Relaxed crystal structures

La2TiN3H (Immm), relaxed in r2SCAN:
{"group": "Immm", "cell": {"a": 3.722, "b": 3.98, "c": 12.973}, "sites": [["La", "4i", 0, 0, 0.3513], ["Ti", "2a", 0, 0, 0], ["N", "2d", 0.5, 0, 0.5], ["N", "4i", 0, 0, 0.1595], ["H", "2b", 0, 0.5, 0.5]]}

La2SiN3H (Immm), relaxed in r2SCAN:
{"group": "Immm", "cell": {"a": 3.751, "b": 3.817, "c": 12.325}, "sites": [["La", "4i", 0, 0, 0.3546], ["Si", "2a", 0, 0, 0], ["N", "2d", 0.5, 0, 0.5], ["N", "4i", 0, 0, 0.1512], ["H", "2b", 0, 0.5, 0.5]]}

LaMoN3H2 (P4mm), relaxed in r2SCAN:
{"group": "P4mm", "cell": {"a": 4.313, "c": 3.972}, "sites": [["La", "1a", 0, 0, 0], ["Mo", "1b", 0.5, 0.5, 0.3233], ["N", "1b", 0.5, 0.5, 0.8349], ["N", "2c", 0.5, 0, 0.3453], ["H", "2c", 0.5, 0, 0.6014]]}

LaBC5 (C2221), relaxed in r2SCAN:
{"group": "C222_1", "cell": {"a": 4.431, "b": 7.677, "c": 9.543}, "sites": [["La", "4b", 0, 0.3076, 0.25], ["B", "4a", 0.3099, 0, 0], ["C", "4a", 0.6559, 0, 0], ["C", "8c", 0.1387, 0.1729, -0.005], ["C", "8c", 0.8107, 0.1666, -0.0002]]}

LaBC5 (Amm2), relaxed in r2SCAN:
{"group": "Amm2", "cell": {"a": 4.184, "b": 3.814, "c": 9.655}, "sites": [["La", "2a", 0, 0, 0], ["B", "2b", 0.5, 0, 0.5766], ["C", "2b", 0.5, 0, 0.4154], ["C", "4e", 0.5, 0.1855, 0.1776], ["C", "4e", 0.5, 0.1919, 0.8214]]}

LaBC5 (I41md), relaxed in r2SCAN:
{"group": "I4_1md", "cell": {"a": 3.867, "c": 19.766}, "sites": [["La", "4a", 0, 0, 0], ["B", "4a", 0, 0, 0.5386], ["C", "4a", 0, 0, 0.4558], ["C", "8b", 0, 0.3143, 0.589], ["C", "8b", 0, 0.1918, 0.6589]]}

LaBC5 (Pm), relaxed in r2SCAN:
{"group": "Pm", "cell": {"a": 3.858, "b": 4.245, "c": 5.14, "beta": 113.48}, "sites": [["La", "1a", 0, 0, 0], ["C", "1b", 0.591, 0.5, 0.1666], ["C", "1b", 0.4496, 0.5, 0.8569], ["B", "1b", 0.3787, 0.5, 0.3634], ["C", "1b", 0.9893, 0.5, 0.3627], ["C", "1b", 0.6653, 0.5, 0.6749], ["C", "1b", 0.0401, 0.5, 0.664]]}

LaMnB4C (Cmmm), relaxed in r2SCAN:
{"group": "Cmmm", "cell": {"a": 4.556, "b": 19.132, "c": 3.465}, "sites": [["La", "4i", 0, 0.1007, 0], ["Mn", "4i", 0, 0.2731, 0], ["B", "4h", 0.3159, 0, 0.5], ["C", "4j", 0, 0.4328, 0.5], ["B", "4j", 0, 0.3517, 0.5], ["B", "8q", 0.192, 0.2054, 0.5]]}

LaBC5 (Cmcm), relaxed in r2SCAN:
{"group": "Cmcm", "cell": {"a": 7.651, "b": 4.433, "c": 9.715}, "sites": [["La", "4a", 0, 0, 0], ["B", "4c", 0, 0.3679, 0.25], ["C", "4c", 0, 0.7122, 0.25], ["C", "8g", 0.1718, 0.1925, 0.25], ["C", "8g", 0.1668, 0.8671, 0.25]]}

LaBC5 (I-4m2), relaxed in r2SCAN:
{"group": "I-4m2", "cell": {"a": 5.004, "c": 4.766}, "sites": [["La", "2a", 0, 0, 0], ["B", "2c", 0, 0.5, 0.25], ["C", "2d", 0, 0.5, 0.75], ["C", "8i", 0.2721, 0, 0.4969]]}

KBC5 (I-4m2), relaxed in r2SCAN:
{"group": "I-4m2", "cell": {"a": 4.684, "c": 4.714}, "sites": [["K", "2a", 0, 0, 0], ["B", "2c", 0, 0.5, 0.25], ["C", "2d", 0, 0.5, 0.75], ["C", "8i", 0.2435, 0, 0.5013]]}

LaBC5 (C2), relaxed in r2SCAN:
{"group": "C2", "cell": {"a": 7.682, "b": 4.427, "c": 5.585, "beta": 121.26}, "sites": [["La", "2b", 0, 0.52, 0.5], ["B", "2a", 0, 0.3194, 0], ["C", "2a", 0, 0.6651, 0], ["C", "4c", 0.1686, 0.1481, -0.0113], ["C", "4c", 0.1669, 0.8202, 0.001]]}
